Relaxed structures from a DFT study of Os on Cu's site at the coherent twin boundary on (111) in Cu (Fm-3m)

They can include metastable forms and reference structures, such as a clean host or a free molecule. Learned potentials proposed many of the starting structures, and made any amorphous part.

A guest at one site (Cu191Os), relaxed in r2SCAN:
192
Lattice="7.5852 -4.3793 0 0 8.7586 0 0 0 33.0426" pbc="T T T"
Cu 1.264 -0.731 2.049
Cu 3.792 -0.731 2.049
Cu 6.318 -0.728 2.048
Cu -0.001 1.46 2.049
Cu 2.528 1.46 2.04
Cu 5.057 1.46 2.049
Cu 1.263 3.65 2.049
Cu 3.793 3.65 2.049
Cu 6.324 3.651 2.048
Cu 2.528 5.836 2.048
Cu 5.057 -2.92 2.056
Cu 0 5.839 2.056
Cu 6.326 -3.647 4.118
Cu 5.052 -1.457 4.118
Cu 7.58 -1.457 4.11
Cu 1.264 0.73 4.104
Cu 3.793 0.73 4.104
Cu 6.316 0.733 4.118
Cu 2.528 2.92 4.104
Cu 5.062 2.923 4.11
Cu 1.264 5.104 4.118
Cu 3.793 5.104 4.118
Cu 0.005 7.301 4.118
Cu 2.528 7.292 4.11
Cu 6.313 -2.184 6.179
Cu 0.003 0.002 6.182
Cu 2.528 -0.013 6.156
Cu 5.053 0.002 6.182
Cu 7.576 0.004 6.179
Cu 1.253 2.196 6.156
Cu 3.804 2.196 6.156
Cu 6.329 2.196 6.179
Cu 2.528 4.375 6.182
Cu 5.066 4.383 6.179
Cu 1.266 6.559 6.179
Cu 3.791 6.559 6.179
Cu 5.057 -2.92 8.255
Cu 7.559 -2.906 8.255
Cu 3.794 -0.759 8.255
Cu 6.304 -0.72 8.255
Os 2.528 1.46 8.255
Cu 5.083 1.474 8.255
Cu 1.239 3.665 8.255
Cu 3.817 3.665 8.255
Cu 6.337 3.659 8.255
Cu 0 5.839 8.255
Cu 2.528 5.82 8.255
Cu 1.263 8 8.255
Cu 6.313 -2.184 10.331
Cu 0.003 0.002 10.328
Cu 5.053 0.002 10.328
Cu 7.576 0.004 10.331
Cu 6.329 2.196 10.331
Cu 2.528 4.375 10.328
Cu 5.066 4.383 10.331
Cu 1.266 6.559 10.331
Cu 3.791 6.559 10.331
Cu 2.528 -0.013 10.354
Cu 1.253 2.196 10.354
Cu 3.804 2.196 10.354
Cu 6.326 -3.647 12.393
Cu 5.052 -1.457 12.393
Cu 7.58 -1.457 12.401
Cu 1.264 0.73 12.406
Cu 3.793 0.73 12.406
Cu 6.316 0.733 12.393
Cu 2.528 2.92 12.406
Cu 5.062 2.923 12.401
Cu 1.264 5.104 12.393
Cu 3.793 5.104 12.393
Cu 0.005 7.301 12.393
Cu 2.528 7.292 12.401
Cu 5.057 -2.92 14.454
Cu 1.264 -0.731 14.461
Cu 3.792 -0.731 14.461
Cu 6.318 -0.728 14.462
Cu -0.001 1.46 14.461
Cu 2.528 1.46 14.47
Cu 5.057 1.46 14.461
Cu 1.263 3.65 14.461
Cu 3.793 3.65 14.461
Cu 6.324 3.651 14.462
Cu 0 5.839 14.454
Cu 2.528 5.836 14.462
Cu 3.793 -2.19 16.522
Cu 6.321 -2.19 16.522
Cu 0.002 0.001 16.524
Cu 2.528 -0.002 16.525
Cu 5.055 0.001 16.524
Cu 1.263 2.19 16.525
Cu 3.794 2.19 16.525
Cu 6.321 2.189 16.522
Cu 0 4.38 16.522
Cu 2.528 4.378 16.524
Cu 5.057 4.38 16.522
Cu 1.264 6.569 16.522
Cu 5.058 -1.459 18.585
Cu 7.584 -1.459 18.587
Cu 1.265 0.73 18.586
Cu 3.792 0.73 18.586
Cu 6.321 0.729 18.585
Cu 2.528 2.919 18.586
Cu 5.058 2.92 18.587
Cu 7.584 2.92 18.585
Cu 1.265 5.11 18.585
Cu 3.792 5.11 18.585
Cu 6.321 5.108 18.585
Cu 2.528 7.298 18.587
Cu 5.057 -2.92 20.645
Cu 1.264 -0.73 20.647
Cu 3.793 -0.73 20.647
Cu 0 1.459 20.647
Cu 5.057 1.459 20.647
Cu 1.265 3.65 20.647
Cu 3.792 3.65 20.647
Cu 0 5.839 20.645
Cu 6.32 -0.73 20.65
Cu 2.528 1.46 20.65
Cu 6.322 3.65 20.65
Cu 2.528 5.838 20.65
Cu 3.793 -2.19 22.709
Cu 6.32 -2.19 22.709
Cu 0.001 0.001 22.71
Cu 2.528 -0.001 22.709
Cu 5.056 0.001 22.71
Cu 1.264 2.19 22.709
Cu 3.793 2.19 22.709
Cu 6.322 2.189 22.709
Cu 0 4.38 22.709
Cu 2.528 4.378 22.71
Cu 5.056 4.38 22.709
Cu 1.263 6.569 22.709
Cu 6.321 -3.65 24.776
Cu 5.057 -1.46 24.776
Cu 7.584 -1.459 24.776
Cu 1.265 0.73 24.776
Cu 3.792 0.73 24.776
Cu 6.321 0.73 24.776
Cu 2.528 2.919 24.776
Cu 5.058 2.92 24.776
Cu 1.265 5.109 24.776
Cu 3.792 5.109 24.776
Cu 0 7.299 24.776
Cu 2.528 7.298 24.776
Cu 3.793 -2.19 26.844
Cu 6.32 -2.19 26.844
Cu 0.001 0.001 26.843
Cu 2.528 -0.001 26.843
Cu 5.056 0.001 26.843
Cu 1.264 2.19 26.843
Cu 3.793 2.19 26.843
Cu 6.322 2.189 26.844
Cu 0 4.38 26.844
Cu 2.528 4.378 26.843
Cu 5.056 4.38 26.844
Cu 1.263 6.569 26.844
Cu 5.057 -2.92 28.907
Cu 1.264 -0.73 28.906
Cu 3.793 -0.73 28.906
Cu 6.32 -0.73 28.902
Cu 0 1.459 28.906
Cu 2.528 1.46 28.903
Cu 5.057 1.459 28.906
Cu 1.265 3.65 28.906
Cu 3.792 3.65 28.906
Cu 6.322 3.65 28.902
Cu 0 5.839 28.907
Cu 2.528 5.838 28.902
Cu 5.058 -1.459 30.968
Cu 7.584 -1.459 30.966
Cu 1.265 0.73 30.966
Cu 3.792 0.73 30.966
Cu 6.321 0.729 30.968
Cu 2.528 2.919 30.966
Cu 5.058 2.92 30.966
Cu 7.584 2.92 30.968
Cu 1.265 5.11 30.968
Cu 3.792 5.11 30.968
Cu 6.321 5.108 30.968
Cu 2.528 7.298 30.966
Cu 3.793 -2.19 33.031
Cu 6.321 -2.19 33.031
Cu 0.002 0.001 33.029
Cu 2.528 -0.002 33.028
Cu 5.055 0.001 33.029
Cu 1.263 2.19 33.028
Cu 3.794 2.19 33.028
Cu 6.321 2.189 33.031
Cu 0 4.38 33.031
Cu 2.528 4.378 33.029
Cu 5.057 4.38 33.031
Cu 1.264 6.569 33.031

A guest at one site (Cu191Os), relaxed in r2SCAN:
192
Lattice="7.5852 -4.3793 0 0 8.7586 0 0 0 33.0426" pbc="T T T"
Cu 5.051 -2.916 2.046
Cu 1.264 -0.73 2.042
Cu 0 1.46 2.042
Cu 2.534 1.463 2.046
Cu 6.321 3.649 2.042
Cu 0 5.832 2.046
Cu 3.789 -0.727 2.052
Cu 6.32 -0.734 2.052
Cu 5.061 1.461 2.052
Cu 1.265 3.645 2.052
Cu 3.796 3.652 2.052
Cu 2.525 5.841 2.052
Cu 6.308 -3.642 4.095
Cu 2.53 -1.461 4.116
Cu 5.051 -1.455 4.117
Cu 1.278 0.738 4.095
Cu 3.799 0.733 4.117
Cu 6.32 0.722 4.117
Cu 0 2.921 4.116
Cu 2.535 2.924 4.117
Cu 5.055 2.919 4.116
Cu 1.265 5.102 4.117
Cu 3.786 5.112 4.117
Cu 0 7.283 4.095
Cu 3.791 -2.189 6.187
Cu 6.308 -2.169 6.187
Os 0 0 6.181
Cu 2.553 0.001 6.187
Cu 5.057 0 6.186
Cu 1.278 2.21 6.187
Cu 3.794 2.191 6.187
Cu 6.31 2.168 6.187
Cu 0 4.377 6.187
Cu 2.528 4.379 6.186
Cu 5.032 4.381 6.187
Cu 1.275 6.547 6.187
Cu 5.052 -2.917 8.265
Cu 1.274 -0.736 8.279
Cu 3.798 -0.732 8.262
Cu 6.32 -0.725 8.262
Cu 0 1.471 8.279
Cu 2.533 1.462 8.265
Cu 5.053 1.456 8.262
Cu 3.788 3.648 8.262
Cu 6.311 3.644 8.279
Cu 1.265 3.655 8.262
Cu 0 5.834 8.265
Cu 2.533 5.836 8.262
Cu 3.792 -2.189 10.329
Cu 6.32 -2.186 10.339
Cu 0 0 10.336
Cu 2.533 -0.001 10.339
Cu 5.057 0 10.33
Cu 1.266 2.194 10.339
Cu 3.794 2.19 10.329
Cu 6.318 2.186 10.339
Cu 0 4.378 10.329
Cu 2.528 4.379 10.33
Cu 5.053 4.379 10.339
Cu 1.267 6.566 10.339
Cu 6.32 -3.649 12.397
Cu 2.528 -1.459 12.399
Cu 5.053 -1.458 12.395
Cu 1.265 0.73 12.397
Cu 3.796 0.732 12.395
Cu 6.321 0.726 12.395
Cu 0 2.919 12.399
Cu 2.532 2.921 12.395
Cu 5.057 2.92 12.399
Cu 1.264 5.105 12.395
Cu 3.789 5.111 12.395
Cu 0 7.298 12.397
Cu 5.057 -2.919 14.457
Cu 1.264 -0.73 14.46
Cu 3.792 -0.728 14.46
Cu 6.32 -0.732 14.46
Cu 0 1.46 14.46
Cu 2.529 1.46 14.457
Cu 5.059 1.46 14.46
Cu 1.266 3.647 14.46
Cu 6.321 3.649 14.46
Cu 3.794 3.652 14.46
Cu 0 5.839 14.457
Cu 2.526 5.839 14.46
Cu 3.792 -2.19 16.52
Cu 6.321 -2.19 16.523
Cu 0 0 16.521
Cu 2.528 0 16.523
Cu 5.057 0 16.521
Cu 1.264 2.189 16.523
Cu 3.793 2.19 16.52
Cu 6.322 2.19 16.523
Cu 0 4.379 16.52
Cu 2.528 4.379 16.521
Cu 5.057 4.38 16.523
Cu 1.264 6.569 16.523
Cu 6.321 -3.65 18.584
Cu 2.528 -1.46 18.584
Cu 5.057 -1.459 18.583
Cu 1.264 0.73 18.584
Cu 3.793 0.73 18.583
Cu 6.321 0.73 18.583
Cu 0 2.919 18.584
Cu 2.528 2.92 18.583
Cu 5.057 2.92 18.584
Cu 1.265 5.109 18.583
Cu 3.792 5.109 18.583
Cu 0 7.299 18.584
Cu 5.057 -2.92 20.645
Cu 1.265 -0.73 20.647
Cu 3.793 -0.729 20.646
Cu 6.32 -0.73 20.646
Cu 0 1.46 20.647
Cu 2.528 1.46 20.645
Cu 5.057 1.459 20.646
Cu 1.265 3.649 20.646
Cu 3.792 3.65 20.646
Cu 6.32 3.649 20.647
Cu 0 5.84 20.645
Cu 2.528 5.839 20.646
Cu 3.792 -2.19 22.707
Cu 6.32 -2.189 22.707
Cu 0 0 22.708
Cu 2.529 0 22.707
Cu 5.057 0 22.707
Cu 1.265 2.19 22.707
Cu 3.793 2.19 22.707
Cu 6.321 2.189 22.707
Cu 0 4.379 22.707
Cu 2.528 4.379 22.707
Cu 5.056 4.38 22.707
Cu 1.264 6.568 22.707
Cu 6.321 -3.649 24.775
Cu 2.527 -1.459 24.774
Cu 5.057 -1.459 24.775
Cu 1.264 0.73 24.775
Cu 3.793 0.729 24.775
Cu 6.32 0.73 24.775
Cu 0 2.918 24.774
Cu 2.528 2.92 24.775
Cu 5.058 2.92 24.774
Cu 1.265 5.109 24.775
Cu 3.792 5.109 24.775
Cu 0 7.298 24.775
Cu 3.792 -2.189 26.839
Cu 6.321 -2.189 26.842
Cu 0 0 26.839
Cu 2.529 0 26.842
Cu 5.057 0 26.844
Cu 1.264 2.19 26.842
Cu 3.793 2.19 26.839
Cu 6.321 2.19 26.842
Cu 0 4.379 26.839
Cu 2.528 4.379 26.844
Cu 5.056 4.379 26.842
Cu 1.265 6.569 26.842
Cu 5.056 -2.919 28.902
Cu 1.263 -0.729 28.902
Cu 3.793 -0.731 28.904
Cu 6.322 -0.729 28.904
Cu 0 1.459 28.902
Cu 2.529 1.46 28.902
Cu 5.056 1.46 28.904
Cu 3.792 3.648 28.904
Cu 6.322 3.65 28.902
Cu 1.263 3.65 28.904
Cu 0 5.838 28.902
Cu 2.529 5.84 28.904
Cu 6.32 -3.649 30.964
Cu 2.527 -1.459 30.965
Cu 5.057 -1.459 30.966
Cu 1.265 0.73 30.964
Cu 3.793 0.729 30.966
Cu 6.32 0.73 30.966
Cu 0 2.918 30.965
Cu 2.528 2.92 30.966
Cu 5.058 2.92 30.965
Cu 1.265 5.109 30.966
Cu 3.793 5.109 30.966
Cu 0 7.298 30.964
Cu 3.79 -2.188 33.026
Cu 6.32 -2.19 33.028
Cu 0 0 33.021
Cu 2.529 0.001 33.028
Cu 5.057 0 33.032
Cu 1.265 2.189 33.028
Cu 3.796 2.191 33.026
Cu 6.322 2.189 33.028
Cu 0 4.376 33.026
Cu 2.528 4.379 33.032
Cu 5.057 4.38 33.028
Cu 1.264 6.568 33.028

A guest at one site (Cu191Os), relaxed in r2SCAN:
192
Lattice="7.5852 -4.3793 0 0 8.7586 0 0 0 33.0426" pbc="T T T"
Cu 7.572 -2.912 2.033
Cu 2.541 1.467 2.033
Cu 1.264 8.014 2.033
Cu 5.05 -2.916 2.052
Cu 3.794 -0.731 2.052
Cu 6.315 -0.726 2.052
Cu 5.064 1.463 2.052
Cu 6.319 3.649 2.052
Cu 1.264 3.651 2.052
Cu 3.799 3.654 2.052
Cu -0.001 5.831 2.052
Cu 2.529 5.831 2.052
Cu 5.056 -1.459 4.123
Cu 7.572 -1.438 4.123
Os 1.264 0.73 4.122
Cu 3.818 0.73 4.123
Cu 6.321 0.73 4.123
Cu 2.541 2.941 4.123
Cu 5.057 2.92 4.123
Cu 7.573 2.898 4.123
Cu 1.264 5.109 4.123
Cu 3.793 5.109 4.123
Cu 6.296 5.109 4.123
Cu 2.541 7.277 4.123
Cu 3.798 -2.194 6.193
Cu 6.319 -2.188 6.194
Cu 2.541 -0.007 6.211
Cu 5.063 -0.003 6.193
Cu 1.264 2.204 6.211
Cu 3.795 2.191 6.194
Cu 6.315 2.185 6.193
Cu -0.001 4.386 6.193
Cu 2.529 4.386 6.193
Cu 5.05 4.376 6.193
Cu 7.573 4.372 6.211
Cu 1.264 6.566 6.194
Cu 5.06 -2.921 8.263
Cu 1.264 -0.729 8.269
Cu 3.798 -0.733 8.267
Cu 6.324 -0.731 8.263
Cu 0 1.46 8.269
Cu 2.528 1.46 8.269
Cu 5.054 1.458 8.263
Cu 3.79 3.648 8.263
Cu 6.316 3.647 8.267
Cu 1.264 3.655 8.267
Cu 0 5.842 8.263
Cu 2.529 5.842 8.263
Cu 6.32 -2.189 10.332
Cu 0 0 10.332
Cu 2.529 0 10.332
Cu 5.06 -0.001 10.333
Cu 7.584 0.003 10.333
Cu 1.264 2.19 10.332
Cu 3.794 2.19 10.332
Cu 6.319 2.187 10.333
Cu 2.529 4.383 10.333
Cu 5.054 4.378 10.333
Cu 1.264 6.567 10.332
Cu 3.795 6.567 10.333
Cu 6.32 -3.649 12.393
Cu 2.529 -1.46 12.393
Cu 5.057 -1.46 12.394
Cu 1.264 0.73 12.394
Cu 3.793 0.73 12.393
Cu 6.321 0.73 12.399
Cu 0 2.92 12.393
Cu 2.529 2.92 12.393
Cu 5.057 2.919 12.394
Cu 1.264 5.109 12.394
Cu 3.793 5.109 12.399
Cu 0 7.298 12.393
Cu 5.058 -2.919 14.457
Cu 1.264 -0.729 14.456
Cu 3.793 -0.73 14.456
Cu 6.321 -0.731 14.457
Cu 0 1.46 14.456
Cu 2.528 1.46 14.456
Cu 5.056 1.461 14.457
Cu 1.264 3.649 14.456
Cu 3.793 3.648 14.457
Cu 6.321 3.649 14.456
Cu 0.001 5.839 14.457
Cu 2.527 5.839 14.457
Cu 3.792 -2.19 16.519
Cu 6.322 -2.19 16.52
Cu 0 0 16.519
Cu 2.528 0 16.519
Cu 5.057 0 16.519
Cu 1.264 2.19 16.519
Cu 3.792 2.189 16.52
Cu 6.321 2.189 16.519
Cu 0 4.379 16.519
Cu 2.529 4.379 16.519
Cu 5.057 4.38 16.519
Cu 1.264 6.57 16.52
Cu 6.321 -3.65 18.582
Cu 2.529 -1.459 18.582
Cu 5.057 -1.46 18.58
Cu 1.264 0.73 18.582
Cu 3.792 0.729 18.582
Cu 6.321 0.73 18.582
Cu 0 2.92 18.582
Cu 2.528 2.92 18.582
Cu 5.056 2.919 18.58
Cu 1.264 5.11 18.58
Cu 3.793 5.109 18.582
Cu 0 7.299 18.582
Cu 5.057 -2.919 20.644
Cu 1.264 -0.73 20.644
Cu 3.793 -0.73 20.644
Cu 6.321 -0.73 20.644
Cu 0 1.46 20.644
Cu 2.529 1.46 20.644
Cu 5.057 1.46 20.644
Cu 3.793 3.649 20.644
Cu 6.32 3.649 20.644
Cu 1.264 3.65 20.644
Cu 0 5.839 20.644
Cu 2.528 5.839 20.644
Cu 6.322 -2.19 22.706
Cu 2.529 0 22.705
Cu 5.057 0.001 22.705
Cu 7.584 0 22.705
Cu 1.264 2.191 22.705
Cu 3.792 2.189 22.706
Cu 6.322 2.189 22.705
Cu 2.529 4.379 22.705
Cu 5.057 4.38 22.705
Cu 7.584 4.379 22.705
Cu 1.264 6.57 22.706
Cu 3.792 6.568 22.705
Cu 6.321 -3.65 24.774
Cu 2.529 -1.46 24.774
Cu 5.056 -1.459 24.77
Cu 1.264 0.73 24.771
Cu 3.793 0.73 24.774
Cu 6.321 0.73 24.775
Cu 0 2.92 24.774
Cu 2.528 2.92 24.774
Cu 5.058 2.92 24.77
Cu 1.264 5.108 24.77
Cu 3.793 5.109 24.775
Cu 0 7.299 24.774
Cu 3.794 -2.189 26.841
Cu 6.32 -2.189 26.839
Cu 0.001 0.001 26.839
Cu 2.527 0.001 26.839
Cu 5.057 -0.001 26.841
Cu 1.264 2.189 26.839
Cu 3.793 2.19 26.839
Cu 6.32 2.19 26.841
Cu 0.001 4.38 26.841
Cu 2.528 4.38 26.841
Cu 5.057 4.378 26.841
Cu 1.264 6.568 26.839
Cu 5.057 -2.92 28.903
Cu 7.584 -2.919 28.9
Cu 3.791 -0.729 28.901
Cu 6.322 -0.73 28.903
Cu 2.529 1.46 28.9
Cu 5.057 1.459 28.903
Cu 1.264 3.648 28.901
Cu 3.792 3.65 28.903
Cu 6.322 3.65 28.901
Cu -0.001 5.839 28.903
Cu 2.529 5.839 28.903
Cu 1.264 8.028 28.9
Cu 6.321 -3.649 30.965
Cu 5.054 -1.458 30.962
Cu 7.584 -1.46 30.965
Cu 1.264 0.73 30.958
Cu 3.793 0.731 30.965
Cu 6.321 0.73 30.968
Cu 2.529 2.919 30.965
Cu 5.059 2.921 30.962
Cu 1.264 5.106 30.962
Cu 3.793 5.109 30.968
Cu 0.001 7.298 30.965
Cu 2.528 7.298 30.965
Cu 3.789 -2.188 33.03
Cu 6.315 -2.186 33.025
Cu 0 0 33.022
Cu 2.528 0 33.022
Cu 5.054 0.003 33.03
Cu 1.264 2.19 33.022
Cu 3.798 2.193 33.025
Cu 6.325 2.191 33.03
Cu -0.001 4.375 33.03
Cu 2.529 4.375 33.03
Cu 5.06 4.382 33.03
Cu 1.264 6.563 33.025

A guest at one site (Cu191Os), relaxed in r2SCAN:
192
Lattice="7.5852 -4.3793 0 0 8.7586 0 0 0 33.0426" pbc="T T T"
Cu 5.057 -2.92 2.059
Cu 7.56 -2.919 2.059
Cu 3.805 -0.752 2.059
Cu 6.321 -0.73 2.059
Os 2.528 1.46 2.058
Cu 5.082 1.46 2.059
Cu 6.321 3.649 2.059
Cu 1.251 3.671 2.059
Cu 3.805 3.671 2.059
Cu 0 5.839 2.059
Cu 2.528 5.839 2.059
Cu 1.252 8.007 2.059
Cu 5.063 -1.464 4.13
Cu 7.583 -1.459 4.131
Cu 1.251 0.723 4.148
Cu 3.805 0.723 4.148
Cu 6.328 0.727 4.13
Cu 2.528 2.934 4.148
Cu 5.059 2.921 4.131
Cu 7.579 2.915 4.13
Cu 1.263 5.117 4.13
Cu 3.793 5.117 4.13
Cu 6.314 5.106 4.13
Cu 2.528 7.296 4.131
Cu 3.793 -2.186 6.194
Cu 6.324 -2.192 6.194
Cu 2.528 0 6.201
Cu 5.062 -0.003 6.198
Cu 1.264 2.19 6.201
Cu 3.793 2.19 6.201
Cu 6.318 2.187 6.194
Cu 0.004 4.378 6.194
Cu 2.528 4.385 6.198
Cu 5.053 4.378 6.194
Cu 7.58 4.376 6.198
Cu 1.264 6.573 6.194
Cu 5.057 -2.92 8.261
Cu 1.263 -0.73 8.263
Cu 3.793 -0.73 8.263
Cu 6.324 -0.731 8.267
Cu 0 1.459 8.263
Cu 2.528 1.46 8.269
Cu 5.057 1.459 8.263
Cu 6.318 3.648 8.267
Cu 1.265 3.65 8.263
Cu 3.792 3.65 8.263
Cu 0 5.839 8.261
Cu 2.528 5.842 8.267
Cu 3.794 -2.188 10.333
Cu 6.322 -2.191 10.333
Cu 0 0 10.329
Cu 2.528 -0.001 10.331
Cu 5.057 0 10.329
Cu 1.263 2.19 10.331
Cu 3.794 2.19 10.331
Cu 6.32 2.188 10.333
Cu 0.002 4.38 10.333
Cu 2.528 4.38 10.329
Cu 5.055 4.38 10.333
Cu 1.263 6.57 10.333
Cu 2.528 -1.46 12.394
Cu 5.058 -1.459 12.393
Cu 1.264 0.73 12.392
Cu 3.793 0.73 12.392
Cu 6.321 0.728 12.393
Cu 0 2.919 12.394
Cu 2.528 2.92 12.392
Cu 5.057 2.919 12.394
Cu 7.584 2.92 12.393
Cu 1.266 5.11 12.393
Cu 3.791 5.11 12.393
Cu 6.321 5.108 12.393
Cu 5.057 -2.92 14.454
Cu 1.264 -0.73 14.454
Cu 3.793 -0.73 14.454
Cu 6.321 -0.73 14.459
Cu 0 1.459 14.454
Cu 2.528 1.46 14.455
Cu 5.057 1.459 14.454
Cu 1.265 3.65 14.454
Cu 3.792 3.65 14.454
Cu 6.32 3.649 14.459
Cu 0 5.839 14.454
Cu 2.528 5.84 14.459
Cu 3.794 -2.189 16.518
Cu 6.321 -2.191 16.518
Cu 0 0 16.518
Cu 2.528 0 16.517
Cu 5.056 0 16.518
Cu 1.264 2.19 16.517
Cu 3.793 2.19 16.517
Cu 6.321 2.188 16.518
Cu 0.001 4.38 16.518
Cu 2.528 4.379 16.518
Cu 5.056 4.38 16.518
Cu 1.263 6.569 16.518
Cu 6.321 -3.65 18.58
Cu 2.528 -1.46 18.58
Cu 5.057 -1.46 18.58
Cu 1.264 0.73 18.579
Cu 3.793 0.73 18.579
Cu 6.321 0.729 18.58
Cu 0 2.92 18.58
Cu 2.528 2.92 18.579
Cu 5.057 2.92 18.58
Cu 1.265 5.11 18.58
Cu 3.792 5.11 18.58
Cu -0.001 7.299 18.58
Cu 5.057 -2.92 20.641
Cu 1.264 -0.73 20.642
Cu 3.793 -0.73 20.642
Cu 6.321 -0.73 20.644
Cu 0 1.459 20.642
Cu 2.528 1.46 20.641
Cu 5.057 1.459 20.642
Cu 1.264 3.65 20.642
Cu 3.792 3.65 20.642
Cu 6.321 3.649 20.644
Cu 0 5.839 20.641
Cu 2.528 5.839 20.644
Cu 3.794 -2.189 22.704
Cu 6.321 -2.191 22.704
Cu 0 0 22.704
Cu 2.528 0 22.702
Cu 5.057 0 22.704
Cu 1.264 2.189 22.702
Cu 3.792 2.189 22.702
Cu 6.321 2.189 22.704
Cu 0.001 4.38 22.704
Cu 2.528 4.379 22.704
Cu 5.056 4.38 22.704
Cu 1.263 6.569 22.704
Cu 2.528 -1.46 24.77
Cu 5.058 -1.459 24.772
Cu 1.265 0.73 24.77
Cu 3.792 0.73 24.77
Cu 6.321 0.729 24.772
Cu -0.001 2.92 24.77
Cu 2.528 2.919 24.77
Cu 5.057 2.92 24.77
Cu 7.584 2.92 24.772
Cu 1.265 5.11 24.772
Cu 3.792 5.11 24.772
Cu 6.321 5.108 24.772
Cu 3.793 -2.189 26.839
Cu 6.321 -2.19 26.839
Cu 0.001 0.001 26.837
Cu 2.528 -0.001 26.836
Cu 5.055 0.001 26.837
Cu 1.263 2.19 26.836
Cu 3.793 2.19 26.836
Cu 6.321 2.189 26.839
Cu 0.001 4.38 26.839
Cu 2.528 4.378 26.837
Cu 5.056 4.38 26.839
Cu 1.264 6.569 26.839
Cu 5.057 -2.92 28.904
Cu 1.265 -0.73 28.9
Cu 3.792 -0.73 28.9
Cu 6.318 -0.728 28.898
Cu 0 1.461 28.9
Cu 2.528 1.46 28.893
Cu 5.057 1.461 28.9
Cu 1.263 3.649 28.9
Cu 3.793 3.649 28.9
Cu 6.324 3.651 28.898
Cu 0 5.839 28.904
Cu 2.528 5.836 28.898
Cu 6.324 -3.647 30.965
Cu 5.053 -1.458 30.965
Cu 7.58 -1.457 30.96
Cu 1.264 0.73 30.957
Cu 3.793 0.73 30.957
Cu 6.318 0.732 30.965
Cu 2.528 2.919 30.957
Cu 5.062 2.923 30.96
Cu 1.264 5.105 30.965
Cu 3.793 5.105 30.965
Cu 0.004 7.3 30.965
Cu 2.528 7.292 30.96
Cu 6.314 -2.186 33.03
Cu 2.528 -0.015 33.011
Cu 5.058 -0.001 33.029
Cu 7.579 0.004 33.03
Cu 1.251 2.197 33.011
Cu 3.806 2.197 33.011
Cu 6.328 2.193 33.03
Cu 2.528 4.381 33.029
Cu 5.063 4.384 33.03
Cu 7.583 4.378 33.029
Cu 1.264 6.561 33.03
Cu 3.793 6.561 33.03
